Relaxed point defects in MoWTe4 (Pmma)

Each is one defect in a periodic cell, named by the atoms that it adds and removes. Nearby atoms may have rearranged, and its site needn't be the most stable one. Unless it was free, the lattice is the bulk crystal's, which may come from another functional.

One interstitial Mo atom (Mo13Te48W12, charge +4), relaxed in r2SCAN+rVV10:
73
Lattice="0 10.625 -6.1346 0 -10.625 -6.1346 -14.1904 0 0" pbc="T T T"
W -3.474 -1.827 -11.211
W -3.477 1.823 -11.21
Te -5.259 -0.004 -10.253
Te -1.694 -3.571 -10.203
Te -5.344 -3.539 -10.219
Mo -10.687 0.003 -10.181
Te -1.721 -0.001 -10.197
Te -5.345 3.535 -10.219
Te -1.694 3.566 -10.203
Mo -3.54 -7.073 -8.179
Te -8.852 -3.557 -8.175
Te -12.444 -3.548 -8.183
Mo -3.536 -3.537 -8.185
Te -12.481 0.001 -8.163
Te -8.843 0.001 -8.186
Mo -3.536 3.531 -8.185
Te -12.442 3.552 -8.181
Te -8.855 3.558 -8.174
Mo -3.539 7.067 -8.18
Mo -3.54 -0.003 -8.146
Te -1.723 -8.843 -7.161
W -10.653 -5.333 -7.164
Te -5.337 -5.3 -7.154
Te -1.742 -5.313 -7.158
W -10.651 -1.767 -7.187
W -10.651 1.767 -7.183
W -10.652 5.337 -7.159
Te -5.336 5.296 -7.153
Te -1.741 5.307 -7.157
Te -1.722 8.839 -7.162
Te -5.276 -8.869 -7.122
Te -5.336 -1.776 -7.133
Te -1.742 -1.773 -7.14
Te -5.335 1.773 -7.132
Te -1.743 1.769 -7.139
Te -5.273 8.864 -7.122
Mo -7.097 10.617 -6.135
Te -8.912 -8.864 -5.151
Te -12.466 -8.841 -5.109
Te -12.446 -5.308 -5.114
Te -8.853 -5.297 -5.119
W -3.535 -5.339 -5.112
Te -12.445 -1.77 -5.131
Te -8.852 -1.774 -5.139
W -3.536 -1.768 -5.087
Te -12.447 1.772 -5.13
Te -8.852 1.775 -5.138
W -3.537 1.763 -5.083
Te -12.446 5.312 -5.113
Te -8.85 5.298 -5.116
W -3.534 5.332 -5.109
Te -12.464 8.842 -5.109
Te -8.914 8.863 -5.146
Mo -10.649 -7.069 -4.092
Te -5.333 -3.559 -4.097
Te -1.745 -3.553 -4.09
Mo -10.651 -3.532 -4.086
Mo -10.648 0.002 -4.125
Te -5.346 -0.003 -4.084
Te -1.704 -0.002 -4.108
Mo -10.652 3.535 -4.086
Te -1.745 3.547 -4.087
Te -5.335 3.555 -4.095
Mo -10.648 7.071 -4.09
Te -12.493 -3.568 -2.068
Te -8.842 -3.537 -2.053
Te -12.466 -0.001 -2.074
Mo -3.499 -0.003 -2.092
Te -8.843 3.537 -2.052
Te -12.494 3.569 -2.068
Te -8.929 0.004 -2.02
W -10.709 -1.825 -1.062
W -10.714 1.826 -1.059

One interstitial Mo atom (Mo13Te48W12, charge +2), relaxed in r2SCAN+rVV10:
73
Lattice="0 10.625 -6.1346 0 -10.625 -6.1346 -14.1904 0 0" pbc="T T T"
W -3.553 1.767 -11.245
Mo -10.657 -0.389 -10.445
Te -5.347 -0.003 -10.222
Te -1.76 -0.004 -10.221
Te -5.347 3.538 -10.221
Te -1.761 3.539 -10.221
Mo -10.656 1.764 -9.197
Te -12.45 -7.053 -8.177
Te -8.865 -7.054 -8.177
Mo -3.553 -7.09 -8.167
Te -12.455 -3.53 -8.222
Te -8.856 -3.53 -8.223
Mo -3.553 -3.543 -8.171
Te -12.438 -0.049 -8.155
Te -8.874 -0.049 -8.156
Mo -3.553 -0.005 -8.172
Mo -3.553 3.54 -8.171
Te -12.434 3.592 -8.164
Te -8.878 3.591 -8.165
Mo -3.553 7.077 -8.172
W -10.657 -5.261 -7.15
Te -5.346 -5.315 -7.156
Te -1.761 -5.315 -7.155
Te -5.352 -1.774 -7.153
Te -1.755 -1.774 -7.152
Te -5.349 1.767 -7.151
Te -1.757 1.767 -7.153
Te -5.353 5.309 -7.154
Te -1.753 5.309 -7.154
Te -1.761 8.849 -7.155
Te -5.346 8.85 -7.156
Te -5.353 -8.857 -7.149
Te -1.752 -8.857 -7.149
W -10.655 -1.819 -7.114
W -10.656 5.36 -7.11
W -10.656 8.817 -7.145
W -10.657 1.77 -6.7
Te -12.433 -8.844 -5.158
Te -8.882 -8.845 -5.161
Te -12.589 -5.164 -5.205
Te -8.724 -5.165 -5.206
Te -12.596 8.711 -5.204
Te -8.715 8.713 -5.206
W -3.554 -5.316 -5.11
W -3.553 -1.776 -5.112
Te -12.469 -1.732 -5.104
Te -8.842 -1.733 -5.103
W -3.552 1.767 -5.108
Te -12.467 5.281 -5.1
Te -8.843 5.281 -5.101
W -3.553 5.309 -5.114
W -3.554 8.85 -5.11
Te -12.626 1.773 -4.967
Te -8.685 1.773 -4.968
Mo -10.657 -6.7 -4.306
Mo -10.656 -3.523 -4.153
Te -5.343 -3.543 -4.085
Te -1.764 -3.543 -4.085
Mo -10.656 0.044 -4.101
Te -5.339 -0.006 -4.082
Te -1.766 -0.007 -4.082
Mo -10.656 3.5 -4.102
Te -5.34 3.541 -4.082
Te -1.766 3.543 -4.082
Mo -10.655 7.078 -4.145
Te -5.343 7.076 -4.085
Te -1.765 7.077 -4.086
Te -12.45 -3.548 -2.085
Te -8.862 -3.548 -2.087
Te -12.455 -0.027 -2.041
Te -8.86 -0.027 -2.042
Mo -3.552 0 -2.032
W -10.658 1.768 -1.092

One interstitial Mo atom (Mo13Te48W12, charge +3, atomic moments summing to 2.7 μB), relaxed in r2SCAN+rVV10:
73
Lattice="0 10.625 -6.1346 0 -10.625 -6.1346 -14.1904 0 0" pbc="T T T"
W -3.49 1.797 -11.224
Te -1.713 -3.564 -10.209
Te -5.333 -3.544 -10.222
Mo -10.692 0.004 -10.206
Te -5.258 -0.004 -10.217
Te -1.723 -0.004 -10.197
Te -5.332 3.538 -10.223
Te -1.712 3.558 -10.21
Mo -3.533 -7.053 -8.189
Te -12.452 -3.55 -8.18
Te -8.854 -3.558 -8.173
Mo -3.538 -3.534 -8.178
Te -12.473 0.001 -8.168
Te -8.86 0.001 -8.189
Mo -3.537 3.529 -8.179
Te -12.45 3.553 -8.179
Te -8.857 3.56 -8.172
Mo -3.533 7.048 -8.187
Mo -3.535 -0.004 -8.135
Te -5.258 -8.85 -7.152
Te -1.721 -8.836 -7.162
W -10.652 -5.322 -7.156
Te -5.339 -5.294 -7.158
Te -1.734 -5.304 -7.158
W -10.653 -1.772 -7.178
W -10.652 1.773 -7.176
W -10.652 5.326 -7.154
Te -5.337 5.289 -7.157
Te -1.734 5.298 -7.157
Te -5.262 8.843 -7.152
Te -1.719 8.83 -7.161
Te -5.335 -1.777 -7.128
Te -1.735 -1.775 -7.139
Te -5.333 1.773 -7.128
Te -1.736 1.769 -7.139
Te -12.468 -8.832 -5.11
Te -8.925 -8.845 -5.119
Te -12.453 -5.299 -5.114
Te -8.851 -5.291 -5.114
W -3.536 -5.328 -5.117
Te -12.452 -1.77 -5.131
Te -8.854 -1.774 -5.143
W -3.536 -1.775 -5.094
Te -12.454 1.773 -5.131
Te -8.853 1.776 -5.143
W -3.535 1.77 -5.093
Te -12.454 5.303 -5.113
Te -8.85 5.293 -5.113
W -3.536 5.32 -5.116
Te -12.467 8.834 -5.109
Te -8.93 8.848 -5.119
W -3.49 8.82 -5.091
Mo -10.655 -7.05 -4.084
Te -5.332 -3.562 -4.099
Te -1.737 -3.555 -4.092
Mo -10.65 -3.53 -4.091
Mo -10.653 0.003 -4.136
Te -5.328 -0.002 -4.082
Te -1.715 -0.003 -4.103
Mo -10.651 3.532 -4.092
Te -1.736 3.549 -4.091
Te -5.334 3.556 -4.098
Mo -10.655 7.052 -4.082
Te -12.475 -3.559 -2.061
Te -12.464 0.002 -2.074
Te -8.929 0.002 -2.055
Mo -3.495 -0.005 -2.065
Te -12.475 3.562 -2.062
Te -8.855 -3.541 -2.049
Te -8.854 3.543 -2.049
W -10.697 -1.8 -1.047
W -10.697 1.804 -1.045
Mo -7.094 -0.001 -0.001

One interstitial Mo atom (Mo13Te48W12, charge +1, atomic moments summing to 1 μB), relaxed in r2SCAN+rVV10:
73
Lattice="0 10.625 -6.1346 0 -10.625 -6.1346 -14.1904 0 0" pbc="T T T"
W -3.556 1.768 -11.246
Mo -10.653 -0.406 -10.499
Te -5.351 -0.002 -10.221
Te -1.763 -0.003 -10.221
Te -5.351 3.538 -10.22
Te -1.763 3.539 -10.221
Mo -10.652 1.764 -9.256
Mo -3.555 -7.089 -8.168
Te -12.445 -7.045 -8.167
Te -8.863 -7.045 -8.167
Te -12.455 -3.52 -8.227
Te -8.851 -3.52 -8.228
Mo -3.556 -3.541 -8.17
Mo -3.556 -0.003 -8.171
Mo -3.556 3.54 -8.17
Mo -3.556 7.076 -8.171
Te -12.425 -0.014 -8.129
Te -8.881 -0.014 -8.128
Te -12.42 3.552 -8.135
Te -8.885 3.553 -8.138
Te -5.356 -8.857 -7.151
Te -5.349 -5.314 -7.155
Te -1.764 -5.314 -7.154
W -10.654 -5.245 -7.157
Te -5.356 -1.772 -7.153
Te -1.756 -1.771 -7.153
Te -1.759 1.768 -7.15
Te -5.357 5.309 -7.153
Te -1.755 5.308 -7.154
W -10.653 8.801 -7.154
Te -1.764 8.85 -7.155
Te -5.349 8.85 -7.156
Te -1.754 -8.857 -7.15
W -10.653 -1.82 -7.12
Te -5.352 1.768 -7.149
W -10.653 5.36 -7.119
W -10.652 1.769 -6.704
Te -12.42 -8.849 -5.163
Te -8.887 -8.848 -5.164
Te -12.589 -5.15 -5.204
Te -8.719 -5.151 -5.204
Te -12.596 8.693 -5.206
Te -8.71 8.694 -5.207
W -3.557 -5.316 -5.109
W -3.556 -1.774 -5.113
Te -12.463 -1.726 -5.106
Te -8.843 -1.726 -5.106
W -3.555 1.768 -5.107
Te -12.461 5.274 -5.104
Te -8.844 5.274 -5.105
W -3.556 5.308 -5.114
W -3.557 8.851 -5.109
Te -12.601 1.772 -4.947
Te -8.703 1.772 -4.946
Mo -10.655 -6.682 -4.353
Mo -10.654 -3.51 -4.151
Te -5.346 -3.542 -4.085
Te -1.768 -3.542 -4.086
Mo -10.653 0.038 -4.078
Te -5.344 -0.005 -4.082
Te -1.767 -0.006 -4.082
Mo -10.653 3.506 -4.081
Te -5.344 3.542 -4.082
Te -1.767 3.543 -4.083
Mo -10.653 7.064 -4.144
Te -5.345 7.076 -4.084
Te -1.768 7.078 -4.086
Te -12.449 -3.559 -2.091
Te -8.857 -3.559 -2.092
Te -12.45 -0.035 -2.032
Te -8.857 -0.035 -2.032
Mo -3.556 0 -2.033
W -10.654 1.768 -1.095

Te in place of one W atom (Mo12Te49W11, charge +2), loosely relaxed in r2SCAN+rVV10:
72
Lattice="0 10.625 -6.1346 0 -10.625 -6.1346 -14.1904 0 0" pbc="T T T"
Te -12.467 1.77 -11.233
Te -8.817 1.769 -11.226
Mo -10.641 -0.053 -10.268
Te -5.343 0 -10.23
Te -1.755 -0.002 -10.232
Te -12.567 -0.331 -8.259
Te -8.729 3.86 -8.266
Te -12.513 -3.655 -8.236
Te -8.777 -3.652 -8.21
Mo -3.546 -3.547 -8.188
Te -8.751 -0.318 -8.219
Mo -3.548 0.004 -8.181
Mo -3.549 3.534 -8.178
Te -12.545 3.88 -8.242
Te -12.484 -7.119 -8.132
Te -8.789 -7.079 -8.048
Te -10.664 1.773 -8.004
W -10.649 -5.311 -7.181
Te -5.336 -5.314 -7.16
Te -1.754 -5.315 -7.16
W -10.654 -1.983 -7.209
Te -5.335 -1.776 -7.159
Te -1.759 -1.776 -7.161
Te -5.353 1.768 -7.158
Te -1.743 1.77 -7.159
Te -5.337 5.317 -7.159
Te -1.758 5.313 -7.156
W -10.624 5.528 -7.212
W -10.637 -8.852 -7.117
W -3.548 -8.858 -5.117
Te -12.451 -5.274 -5.135
Te -8.845 -5.266 -5.126
W -3.544 -5.311 -5.115
Te -12.432 -1.756 -5.127
W -3.545 -1.766 -5.112
Te -8.895 -1.741 -5.123
W -3.548 1.77 -5.119
Te -12.378 5.278 -5.125
Te -8.841 5.3 -5.135
W -3.55 5.306 -5.11
Te -12.432 8.807 -5.131
Te -8.829 8.824 -5.124
W -3.55 8.851 -5.114
Te -12.27 1.723 -5.031
Te -8.98 1.813 -5.016
Te -5.337 -7.084 -4.097
Te -1.755 -7.085 -4.095
Mo -10.648 -7.026 -4.143
Mo -10.649 -3.507 -4.068
Te -5.337 -3.539 -4.097
Te -1.752 -3.539 -4.096
Te -5.345 0.007 -4.1
Te -1.746 0.01 -4.094
Te -5.349 3.532 -4.093
Te -1.751 3.534 -4.097
Mo -10.628 7.049 -4.07
Te -5.343 7.079 -4.097
Te -1.753 7.079 -4.1
Mo -10.688 -0.035 -3.91
Mo -10.572 3.575 -3.911
Te -12.496 -3.421 -2.068
Te -8.764 -3.426 -2.096
Mo -3.55 0.004 -2.052
Mo -3.546 -3.539 -2.048
Te -8.785 0.038 -1.989
Mo -3.546 3.537 -2.048
Te -12.485 0.003 -1.921
W -10.621 -1.753 -1.039
Te -5.339 -1.769 -1.026
Te -1.759 -1.766 -1.023
Te -5.342 1.771 -1.021
Te -1.754 1.769 -1.023

Te in place of one W atom (Mo12Te49W11, charge -2), relaxed in r2SCAN+rVV10:
72
Lattice="0 10.625 -6.1346 0 -10.625 -6.1346 -14.1904 0 0" pbc="T T T"
W -3.547 -1.77 -11.244
Te -12.455 1.77 -11.214
Te -8.824 1.77 -11.214
W -3.549 1.769 -11.246
Mo -10.64 -0.05 -10.341
Te -5.35 -0.002 -10.226
Te -1.745 0 -10.227
Te -12.517 -3.597 -8.272
Te -8.761 -3.6 -8.273
Te -12.423 -0.108 -8.275
Te -8.853 -0.108 -8.277
Te -12.419 3.657 -8.282
Te -8.86 3.656 -8.283
Mo -3.547 -7.085 -8.171
Mo -3.546 -3.539 -8.185
Mo -3.547 -0.004 -8.183
Mo -3.546 3.545 -8.183
Te -12.408 -7.074 -8.11
Te -8.874 -7.074 -8.11
W -10.637 -1.937 -7.318
W -10.637 5.482 -7.309
Te -5.352 -8.854 -7.154
Te -1.744 -8.855 -7.153
Te -5.341 -5.31 -7.155
Te -1.752 -5.312 -7.155
W -10.64 -5.227 -7.201
Te -5.353 -1.771 -7.164
Te -1.739 -1.771 -7.164
Te -5.347 1.771 -7.161
Te -1.748 1.771 -7.159
Te -5.352 5.313 -7.164
Te -1.741 5.313 -7.165
Te -5.342 8.852 -7.154
Te -1.752 8.854 -7.155
W -10.64 -8.866 -7.074
Te -10.643 1.755 -6.512
Te -12.443 -5.251 -5.163
Te -8.834 -5.252 -5.163
Te -12.351 -1.686 -5.202
Te -8.925 -1.684 -5.201
Te -12.364 5.232 -5.207
Te -8.915 5.231 -5.206
Te -12.428 8.79 -5.171
Te -8.852 8.791 -5.17
W -3.547 -5.314 -5.108
W -3.545 -1.789 -5.126
W -3.548 1.771 -5.111
W -3.545 5.326 -5.125
Te -12.813 1.777 -4.727
Te -8.47 1.777 -4.726
Mo -10.64 -7.026 -4.219
Te -5.349 -7.083 -4.091
Te -1.745 -7.085 -4.092
Mo -10.638 -3.512 -4.103
Te -5.347 -3.544 -4.096
Te -1.744 -3.545 -4.098
Te -5.33 -0.017 -4.092
Te -1.765 -0.015 -4.091
Te -5.331 3.559 -4.089
Te -1.763 3.556 -4.089
Mo -10.64 7.034 -4.101
Te -5.347 7.084 -4.097
Te -1.744 7.085 -4.098
Mo -10.641 0.148 -4.021
Mo -10.641 3.409 -4.038
Te -12.513 -3.486 -2.14
Te -8.764 -3.482 -2.139
Mo -3.546 -3.544 -2.051
Te -12.43 -0.007 -1.981
Te -8.852 -0.008 -1.981
Mo -3.547 0 -2.036
W -10.641 -1.832 -1.091

Te in place of one W atom (Mo12Te49W11, charge +1, atomic moments summing to 2.3 μB), relaxed in r2SCAN+rVV10:
72
Lattice="0 10.625 -6.1346 0 -10.625 -6.1346 -14.1904 0 0" pbc="T T T"
Te -12.462 1.771 -11.23
Te -8.819 1.772 -11.233
Mo -10.64 -0.034 -10.259
Te -5.339 -0.002 -10.228
Te -1.754 -0.002 -10.229
Te -12.563 3.841 -8.251
Te -8.712 3.845 -8.259
Te -12.506 -3.642 -8.23
Te -8.775 -3.644 -8.23
Mo -3.546 -3.547 -8.185
Te -12.564 -0.3 -8.238
Te -8.711 -0.303 -8.244
Mo -3.547 0.002 -8.178
Mo -3.547 3.538 -8.178
Te -12.496 -7.102 -8.102
Te -8.787 -7.101 -8.103
Te -10.633 1.771 -7.934
W -10.641 -5.313 -7.202
Te -5.338 -5.315 -7.158
Te -1.756 -5.316 -7.158
W -10.639 -1.97 -7.221
Te -5.335 -1.777 -7.154
Te -1.758 -1.776 -7.155
Te -5.35 1.77 -7.157
Te -1.744 1.77 -7.158
Te -5.335 5.316 -7.153
Te -1.757 5.315 -7.155
W -10.638 5.517 -7.225
W -10.64 -8.845 -7.122
W -3.547 -8.856 -5.115
Te -12.428 -5.276 -5.14
Te -8.853 -5.276 -5.141
W -3.546 -5.311 -5.112
W -3.545 -1.771 -5.106
Te -12.403 -1.747 -5.136
Te -8.879 -1.745 -5.136
W -3.546 1.769 -5.117
Te -12.401 5.287 -5.142
Te -8.88 5.285 -5.141
W -3.545 5.31 -5.107
Te -12.427 8.823 -5.138
Te -8.853 8.822 -5.138
W -3.547 8.85 -5.111
Te -12.352 1.771 -4.996
Te -8.929 1.772 -4.993
Te -5.338 -7.084 -4.094
Te -1.754 -7.084 -4.094
Mo -10.641 -7.044 -4.135
Mo -10.641 -3.507 -4.069
Te -5.342 -3.541 -4.093
Te -1.749 -3.542 -4.094
Te -5.345 0.004 -4.096
Te -1.748 0.004 -4.094
Te -5.344 3.536 -4.094
Te -1.748 3.536 -4.093
Mo -10.641 7.051 -4.073
Te -5.343 7.079 -4.094
Te -1.748 7.081 -4.095
Mo -10.643 -0.032 -3.91
Mo -10.643 3.573 -3.902
Te -12.505 -3.437 -2.087
Te -8.774 -3.434 -2.089
Mo -3.546 -3.54 -2.049
Te -12.491 0.026 -1.967
Te -8.791 0.027 -1.97
Mo -3.547 0.003 -2.048
Mo -3.546 3.537 -2.047
W -10.64 -1.757 -1.059
Te -5.338 -1.769 -1.023
Te -1.755 -1.768 -1.022
Te -5.341 1.77 -1.021
Te -1.752 1.769 -1.021

Te in place of one W atom (Mo12Te49W11, charge -1, atomic moments summing to 0.9 μB), relaxed in r2SCAN+rVV10:
72
Lattice="0 10.625 -6.1346 0 -10.625 -6.1346 -14.1904 0 0" pbc="T T T"
W -3.547 -1.77 -11.246
Te -12.42 1.772 -11.177
Te -8.862 1.772 -11.178
W -3.549 1.769 -11.244
Mo -10.642 -0.137 -10.334
Te -5.349 -0.002 -10.226
Te -1.746 -0.001 -10.227
Te -12.511 -3.586 -8.267
Te -8.766 -3.589 -8.267
Te -12.432 -0.135 -8.284
Te -8.845 -0.135 -8.286
Te -12.425 3.682 -8.279
Te -8.852 3.681 -8.282
Mo -3.547 -7.087 -8.17
Mo -3.545 -3.54 -8.184
Mo -3.546 -0.005 -8.183
Mo -3.546 3.544 -8.183
Te -12.416 -7.082 -8.122
Te -8.867 -7.082 -8.122
W -10.637 -1.939 -7.264
W -10.637 5.491 -7.259
Te -5.34 -5.311 -7.157
Te -1.753 -5.313 -7.157
W -10.64 -5.24 -7.22
Te -5.349 -1.772 -7.162
Te -1.742 -1.772 -7.162
Te -5.346 1.77 -7.161
Te -1.747 1.77 -7.16
Te -5.348 5.313 -7.162
Te -1.744 5.313 -7.163
Te -5.34 8.852 -7.157
W -10.641 -8.862 -7.08
Te -5.351 -8.855 -7.15
Te -1.745 -8.855 -7.149
Te -10.641 1.778 -6.559
Te -12.461 -5.23 -5.188
Te -8.818 -5.232 -5.187
Te -12.374 -1.695 -5.183
Te -8.903 -1.694 -5.181
Te -12.384 5.244 -5.184
Te -8.895 5.242 -5.182
Te -12.453 8.767 -5.197
Te -8.827 8.769 -5.195
W -3.547 -5.315 -5.11
W -3.545 -1.787 -5.124
W -3.547 1.771 -5.114
W -3.545 5.324 -5.122
Te -12.795 1.769 -4.752
Te -8.486 1.769 -4.749
Mo -10.642 -6.946 -4.203
Te -5.348 -7.083 -4.091
Te -1.747 -7.084 -4.093
Mo -10.639 -3.514 -4.109
Te -5.345 -3.545 -4.096
Te -1.746 -3.546 -4.097
Te -5.328 -0.015 -4.091
Te -1.766 -0.013 -4.091
Mo -10.641 3.424 -4.052
Te -5.33 3.555 -4.089
Te -1.764 3.553 -4.089
Mo -10.64 7.045 -4.107
Te -5.344 7.083 -4.096
Te -1.746 7.085 -4.098
Mo -10.64 0.123 -4.029
Te -12.508 -3.492 -2.138
Te -8.767 -3.491 -2.137
Mo -3.546 -3.543 -2.05
Te -12.435 0.004 -1.985
Te -8.846 0.004 -1.985
Mo -3.547 0.002 -2.035
W -10.64 -1.821 -1.103
Te -1.753 -1.771 -1.022

Te in place of one Mo atom (Mo11Te49W12, charge +2), relaxed in r2SCAN+rVV10:
72
Lattice="0 10.625 -6.1346 0 -10.625 -6.1346 -14.1904 0 0" pbc="T T T"
W -3.549 -1.766 -11.248
Te -10.586 0.008 -11.015
Te -5.347 0.001 -10.223
Te -1.744 -0.002 -10.226
Te -5.328 3.543 -10.222
Mo -3.547 -7.084 -8.175
Te -12.429 -7.033 -8.196
Te -12.388 -3.504 -8.188
Te -8.853 -3.511 -8.185
Mo -3.548 -3.539 -8.172
Mo -3.544 -0.002 -8.178
Te -12.444 3.517 -8.195
Te -8.923 3.487 -8.189
Mo -3.54 3.537 -8.171
Te -8.857 7.031 -8.198
Te -12.448 7.055 -8.183
Mo -3.539 7.079 -8.174
Te -8.998 -0.043 -8.081
Te -12.392 0.032 -8.034
Te -5.342 -5.311 -7.16
Te -1.749 -5.311 -7.163
Te -5.349 -1.763 -7.154
Te -1.746 -1.768 -7.161
Te -5.344 1.764 -7.161
Te -1.739 1.76 -7.155
Te -5.34 5.307 -7.163
Te -1.744 5.307 -7.159
Te -1.748 8.855 -7.154
W -10.634 -5.269 -7.126
W -10.66 5.272 -7.125
W -10.605 -1.801 -6.967
W -10.732 1.785 -6.949
Te -12.544 -8.55 -5.203
Te -8.722 -8.509 -5.195
Te -12.523 -5.2 -5.159
Te -8.767 5.197 -5.168
Te -8.698 8.529 -5.203
W -3.545 -8.861 -5.116
W -3.543 -5.312 -5.119
Te -8.789 -5.189 -5.13
W -3.541 -1.768 -5.116
Te -12.518 -1.727 -5.07
Te -8.784 1.728 -5.089
W -3.545 1.766 -5.12
Te -12.505 5.207 -5.135
W -3.546 5.305 -5.12
Te -12.515 8.56 -5.137
Te -8.795 -1.771 -4.996
Te -12.526 1.781 -4.977
Mo -10.66 -6.874 -4.15
Te -1.757 -7.083 -4.092
Mo -10.666 -3.514 -4.112
Te -5.328 -3.54 -4.09
Te -1.752 -3.542 -4.09
Mo -10.651 0.01 -4.076
Te -5.333 -0.002 -4.089
Te -1.753 0.001 -4.089
Mo -10.636 3.528 -4.135
Te -5.335 3.536 -4.093
Te -1.759 3.538 -4.09
Mo -10.623 6.881 -4.146
Te -5.332 7.076 -4.091
Te -1.762 7.081 -4.091
Te -8.839 3.587 -2.076
Te -12.457 -0.002 -2.024
Te -8.82 0 -2.046
Mo -3.543 -0.001 -2.042
W -10.636 -1.814 -1.063
W -10.629 1.823 -1.082
Te -5.338 -1.772 -1.027
Te -5.342 1.767 -1.023
Te -1.749 1.77 -1.025

Te in place of one Mo atom (Mo11Te49W12, charge -2), relaxed in r2SCAN+rVV10:
72
Lattice="0 10.625 -6.1346 0 -10.625 -6.1346 -14.1904 0 0" pbc="T T T"
Te -5.343 0.001 -10.23
Te -1.752 0.001 -10.229
Te -10.642 -0.006 -9.54
Te -12.337 -3.444 -8.263
Te -8.942 -3.443 -8.262
Te -12.351 3.449 -8.262
Te -8.929 3.448 -8.261
Mo -3.547 -7.085 -8.17
Mo -3.545 -3.561 -8.188
Mo -3.548 0.001 -8.172
Mo -3.546 3.557 -8.186
Mo -3.547 7.084 -8.172
Te -12.839 0.004 -7.789
Te -8.443 0.005 -7.789
W -10.64 -5.293 -7.169
Te -5.351 -5.315 -7.162
Te -1.74 -5.316 -7.162
Te -5.331 -1.791 -7.155
Te -1.764 -1.789 -7.155
Te -5.333 1.789 -7.153
Te -1.763 1.788 -7.153
W -10.64 5.274 -7.165
Te -5.35 5.314 -7.162
Te -1.741 5.315 -7.163
Te -5.354 8.853 -7.156
W -10.64 -1.585 -7.082
W -10.641 1.6 -7.1
Te -12.417 -8.75 -5.214
Te -8.864 -8.751 -5.215
Te -12.513 -5.264 -5.207
Te -8.766 -5.262 -5.207
Te -12.515 5.264 -5.206
Te -8.764 5.262 -5.205
Te -12.423 8.758 -5.214
Te -8.856 8.757 -5.215
W -3.548 -8.85 -5.121
W -3.547 -5.317 -5.122
Te -12.434 -1.779 -5.057
Te -8.847 -1.78 -5.057
W -3.548 -1.772 -5.105
Te -12.417 1.784 -5.051
Te -8.865 1.785 -5.051
W -3.548 1.77 -5.105
W -3.547 5.317 -5.121
W -3.547 8.849 -5.121
Mo -10.639 -6.923 -4.251
Mo -10.638 6.93 -4.268
Mo -10.641 -3.599 -4.172
Te -5.351 -7.083 -4.096
Te -1.743 -7.083 -4.097
Te -5.339 -3.547 -4.088
Te -1.755 -3.546 -4.089
Te -5.351 0 -4.088
Te -1.747 0 -4.087
Te -5.339 3.547 -4.088
Te -1.756 3.545 -4.088
Mo -10.641 3.622 -4.144
Te -5.352 7.084 -4.096
Te -1.742 7.083 -4.098
Mo -10.64 -0.01 -4.035
Te -12.427 -3.604 -2.113
Te -8.854 -3.604 -2.111
Te -12.446 3.602 -2.103
Te -8.834 3.601 -2.101
Te -12.446 0.002 -2.027
Te -8.836 0.002 -2.026
Mo -3.55 -0.001 -2.039
W -10.641 -1.816 -1.143
W -10.641 1.829 -1.15
Te -1.743 -1.77 -1.023
Te -5.353 1.77 -1.022
Te -1.743 1.769 -1.023

Te in place of one Mo atom (Mo11Te49W12, charge +1, atomic moments summing to 0.7 μB), relaxed in r2SCAN+rVV10:
72
Lattice="0 10.625 -6.1346 0 -10.625 -6.1346 -14.1904 0 0" pbc="T T T"
W -3.545 1.766 -11.248
Te -10.595 -0.003 -11.069
Te -5.344 -0.001 -10.224
Te -1.744 -0.002 -10.227
Te -5.33 3.544 -10.221
Te -1.756 3.543 -10.222
Mo -3.545 -7.083 -8.173
Te -12.451 -7.032 -8.191
Te -8.829 -7.029 -8.203
Te -12.414 -3.522 -8.184
Te -8.865 -3.515 -8.177
Mo -3.546 -3.54 -8.169
Mo -3.543 -0.001 -8.178
Te -12.425 3.528 -8.186
Te -8.884 3.512 -8.182
Mo -3.544 3.536 -8.169
Te -12.457 7.045 -8.195
Mo -3.544 7.08 -8.173
Te -12.379 0.01 -8.051
Te -9.053 -0.013 -8.141
W -10.636 -8.763 -7.198
Te -5.343 -5.312 -7.156
Te -1.747 -5.312 -7.159
Te -5.348 -1.763 -7.156
Te -1.746 -1.767 -7.156
Te -5.347 1.762 -7.158
Te -1.743 1.764 -7.154
Te -5.342 5.308 -7.158
Te -1.745 5.309 -7.158
W -10.635 8.77 -7.193
W -10.642 -5.281 -7.141
W -10.647 5.292 -7.149
W -10.648 -1.808 -6.999
W -10.676 1.804 -7
Te -12.54 -8.552 -5.176
Te -8.711 -8.522 -5.193
Te -8.794 5.204 -5.152
Te -12.534 8.548 -5.158
Te -8.701 8.521 -5.194
W -3.543 -5.312 -5.117
Te -12.498 -5.209 -5.143
Te -8.796 -5.2 -5.137
W -3.546 -1.768 -5.115
Te -8.808 1.752 -5.053
W -3.546 1.765 -5.116
Te -12.487 5.215 -5.142
W -3.544 5.306 -5.118
W -3.545 8.855 -5.113
Te -8.805 -1.753 -5.034
Te -12.502 -1.746 -5.039
Te -12.497 1.766 -5.018
Mo -10.643 -6.896 -4.135
Mo -10.652 -3.507 -4.101
Te -5.332 -3.541 -4.09
Te -1.755 -3.54 -4.089
Mo -10.647 0.005 -4.069
Te -5.339 -0.002 -4.086
Te -1.752 -0.001 -4.088
Mo -10.643 3.523 -4.102
Te -5.334 3.538 -4.09
Te -1.757 3.537 -4.089
Mo -10.633 6.9 -4.125
Te -5.331 7.076 -4.088
Te -1.758 7.078 -4.088
Te -8.832 -3.589 -2.074
Te -12.433 0.001 -2.011
Te -8.844 0.002 -2.026
Mo -3.544 -0.002 -2.04
Te -5.34 -1.772 -1.023
Te -1.748 -1.771 -1.022
Te -5.341 1.768 -1.022
Te -1.749 1.769 -1.023
